Relaxed surfaces of SiSe (Cmc21)

Miller indices refer to the conventional cell with roughly a = 3.5 Å, b = 15.4 Å, c = 4.0 Å. A slab's termination, or an adsorbate's site, needn't be the most stable one. Unless it was free, the lattice is the bulk crystal's, which may come from another functional.

A (010) slab (4 Se and 4 Si atoms), relaxed in r2SCAN:
8
Lattice="3.5107 0 0 0 3.9904 0 0 0 25.4538" pbc="T T F"
Se 0 0.208 6.964
Si 1.755 0.003 8.436
Si 1.755 1.998 9.715
Se 0 2.199 11.191
Se 1.755 0.204 14.263
Si 0 0.002 15.739
Si 0 1.998 17.017
Se 1.755 2.203 18.49
